Relaxed point defects in HfC2N4 (Pbcn)

Each is one defect in a periodic cell, named by the atoms that it adds and removes. Nearby atoms may have rearranged, and its site needn't be the most stable one. Unless it was free, the lattice is the bulk crystal's, which may come from another functional.

Sc in place of one Hf atom (C16Hf7N32Sc, charge -1), loosely relaxed in r2SCAN:
56
Lattice="0 -8.2534 -5.9465 0 8.2534 -5.9465 9.2236 0 -5.9465" pbc="T T T"
C 7.051 -1.229 -15.538
N 8.11 -0.672 -15.218
Hf 9.219 -0.909 -13.407
N 7.789 -2.326 -12.806
N 6.036 1.776 -12.82
C 7.057 1.211 -12.557
C 6.773 -2.899 -12.542
N 8.117 0.628 -12.257
N 5.713 -3.488 -12.245
N 1.134 -0.654 -11.559
N 3.525 3.519 -11.538
C 2.185 -1.22 -11.227
C 2.45 2.932 -11.237
N 1.436 2.372 -10.974
N 3.206 -1.773 -10.92
Hf 4.616 -3.207 -10.392
Sc 0 0.919 -10.413
Hf 4.61 5.051 -10.423
N 7.798 2.338 -9.853
N 6.021 6.479 -9.885
N 7.756 -5.922 -9.844
N 6.051 -1.778 -9.847
C 6.757 -5.338 -9.577
C 7.073 -1.212 -9.587
C 6.785 2.917 -9.582
N 5.696 -4.73 -9.27
N 8.134 -0.627 -9.296
N 5.735 3.515 -9.283
N 3.519 4.763 -8.563
N 3.487 -3.508 -8.544
N 1.134 0.606 -8.516
C 2.453 5.341 -8.268
C 2.428 -2.924 -8.241
C 2.174 1.215 -8.239
N 3.192 -6.48 -7.987
N 1.409 -2.361 -7.967
N 3.188 1.809 -7.981
N 1.431 5.903 -8.005
Hf 4.613 -5.045 -7.429
Hf 4.619 3.199 -7.431
N 7.817 -2.365 -6.897
N 6.038 1.803 -6.883
C 6.798 -2.927 -6.622
C 7.055 1.208 -6.635
N 8.096 0.598 -6.368
N 5.739 -3.509 -6.318
N 1.103 -0.62 -5.583
N 3.491 3.514 -5.583
C 2.158 -1.212 -5.285
C 2.44 2.919 -5.28
N 3.174 -1.785 -5.018
N 1.427 2.343 -5.005
Hf 0.006 0.919 -4.463
N 1.121 0.615 -2.618
C 2.176 1.203 -2.311
Hf 0.015 -0.915 -1.466

Sc in place of one Hf atom (C16Hf7N32Sc, charge +1), loosely relaxed in r2SCAN:
56
Lattice="0 -8.2534 -5.9465 0 8.2534 -5.9465 9.2236 0 -5.9465" pbc="T T T"
C 6.675 -0.679 -15.523
N 7.567 1.507 -15.405
N 7.64 0.084 -15.11
N 7.718 -2.234 -13.134
C 6.755 -2.842 -12.744
N 6.014 1.814 -12.68
C 7.039 1.24 -12.443
N 5.757 -3.473 -12.344
N 8.109 0.647 -12.198
N 1.219 -0.667 -11.538
N 3.469 3.607 -11.524
C 2.284 -1.248 -11.259
N 3.317 -1.805 -11.009
Sc 0.198 0.96 -10.563
Hf 4.654 -3.267 -10.471
Hf 4.6 5.071 -10.403
N 5.881 6.756 -9.858
N 6.207 -2.048 -9.808
N 7.843 2.371 -9.814
C 7.164 -1.368 -9.564
C 6.85 2.994 -9.579
C 6.572 -5.975 -9.405
N 5.758 -5.086 -9.359
N 8.162 -0.677 -9.278
N 5.809 3.63 -9.303
N 3.549 -3.513 -8.586
N 1.112 0.609 -8.594
N 3.526 4.731 -8.578
C 2.497 -2.881 -8.296
C 2.178 1.201 -8.318
C 2.463 5.3 -8.257
C 2.19 -7.058 -8.211
N 3.198 1.788 -8.083
N 1.495 -2.273 -8.038
N 1.445 5.856 -7.968
N 3.189 -6.468 -7.904
Hf 4.657 3.167 -7.472
Hf 0.033 -0.839 -7.422
Hf 4.573 -5.041 -7.349
N 6.104 1.783 -6.938
N 7.826 -2.357 -6.828
C 7.122 1.204 -6.664
C 6.799 -2.911 -6.574
N 8.168 0.611 -6.355
N 5.724 -3.479 -6.29
N 1.065 -0.652 -5.612
N 3.577 3.424 -5.607
C 2.346 -5.137 -5.302
C 2.139 -1.216 -5.296
C 2.522 2.832 -5.287
N 1.277 -5.597 -5.054
N 3.161 -1.746 -4.991
N 1.511 2.268 -4.99
Hf 0.011 0.926 -4.411
N 1.156 0.588 -2.592
Hf 0.034 -0.961 -1.472
